Relaxed structures from a DFT study of the reaction NH* → H* + N* on Ir(111) precovered with 5.8 NH per nm²

They can include metastable forms and reference structures, such as a clean host or a free molecule. Learned potentials proposed many of the starting structures, and made any amorphous part.

A slab (H6Ir96N6), relaxed in rev-vdW-DF2 with the first 64 atoms held:
108
Lattice="10.9144 0 0 -5.4572 9.4522 0 0 0 27.5" pbc="T T F"
Ir 1.364 0.788 6
Ir 4.093 0.788 6
Ir 6.822 0.788 6
Ir 9.55 0.788 6
Ir 0 3.151 6
Ir 2.729 3.151 6
Ir 5.457 3.151 6
Ir 8.186 3.151 6
Ir -1.364 5.514 6
Ir 1.364 5.514 6
Ir 4.093 5.514 6
Ir 6.822 5.514 6
Ir -2.729 7.877 6
Ir 0 7.877 6
Ir 2.729 7.877 6
Ir 5.457 7.877 6
Ir 0 0 8.228
Ir 2.729 0 8.228
Ir 5.457 0 8.228
Ir 8.186 0 8.228
Ir -1.364 2.363 8.228
Ir 1.364 2.363 8.228
Ir 4.093 2.363 8.228
Ir 6.822 2.363 8.228
Ir -2.729 4.726 8.228
Ir 0 4.726 8.228
Ir 2.729 4.726 8.228
Ir 5.457 4.726 8.228
Ir -4.093 7.089 8.228
Ir -1.364 7.089 8.228
Ir 1.364 7.089 8.228
Ir 4.093 7.089 8.228
Ir 0 1.575 10.456
Ir 2.729 1.575 10.456
Ir 5.457 1.575 10.456
Ir 8.186 1.575 10.456
Ir -1.364 3.938 10.456
Ir 1.364 3.938 10.456
Ir 4.093 3.938 10.456
Ir 6.822 3.938 10.456
Ir -2.729 6.301 10.456
Ir 0 6.301 10.456
Ir 2.729 6.301 10.456
Ir 5.457 6.301 10.456
Ir -4.093 8.665 10.456
Ir -1.364 8.665 10.456
Ir 1.364 8.665 10.456
Ir 4.093 8.665 10.456
Ir 1.364 0.788 12.684
Ir 4.093 0.788 12.684
Ir 6.822 0.788 12.684
Ir 9.55 0.788 12.684
Ir 0 3.151 12.684
Ir 2.729 3.151 12.684
Ir 5.457 3.151 12.684
Ir 8.186 3.151 12.684
Ir -1.364 5.514 12.684
Ir 1.364 5.514 12.684
Ir 4.093 5.514 12.684
Ir 6.822 5.514 12.684
Ir -2.729 7.877 12.684
Ir 0 7.877 12.684
Ir 2.729 7.877 12.684
Ir 5.457 7.877 12.684
Ir 0.004 0.007 14.909
Ir 1.356 2.364 14.923
Ir 4.09 2.361 14.88
Ir 6.832 2.361 14.896
Ir 9.549 2.361 14.88
Ir -2.713 4.722 14.901
Ir -0.001 4.737 14.906
Ir 2.722 4.724 14.901
Ir 5.462 4.738 14.909
Ir -4.084 7.09 14.884
Ir -1.357 7.076 14.928
Ir 1.374 7.092 14.88
Ir 4.106 7.09 14.923
Ir -2.737 9.437 14.909
Ir -0.001 9.443 14.876
Ir 2.732 9.438 14.923
Ir 2.779 1.527 17.068
Ir 5.458 1.621 17.059
Ir 8.105 1.572 17.139
Ir -1.361 3.936 17.146
Ir 4.099 3.878 17.07
Ir 6.853 3.862 17.14
Ir -2.706 6.255 17.138
Ir 2.761 6.273 17.117
Ir -1.406 8.677 17.142
Ir 1.333 8.693 17.134
Ir 0.033 1.549 17.249
Ir 1.435 3.897 17.249
Ir 4.02 8.585 17.23
Ir -4.025 8.676 17.166
Ir 5.425 6.223 17.258
Ir -0.049 6.309 17.288
N 9.449 0.777 18.393
N -0.019 3.162 18.431
N 6.882 5.412 18.418
N 1.453 5.537 18.432
N 5.517 7.883 18.405
N -0.033 7.991 18.437
H 9.441 0.776 19.418
H 6.883 5.403 19.442
H 5.507 7.892 19.431
H -0.013 3.171 19.457
H 1.491 5.529 19.456
H -0.04 8.019 19.461
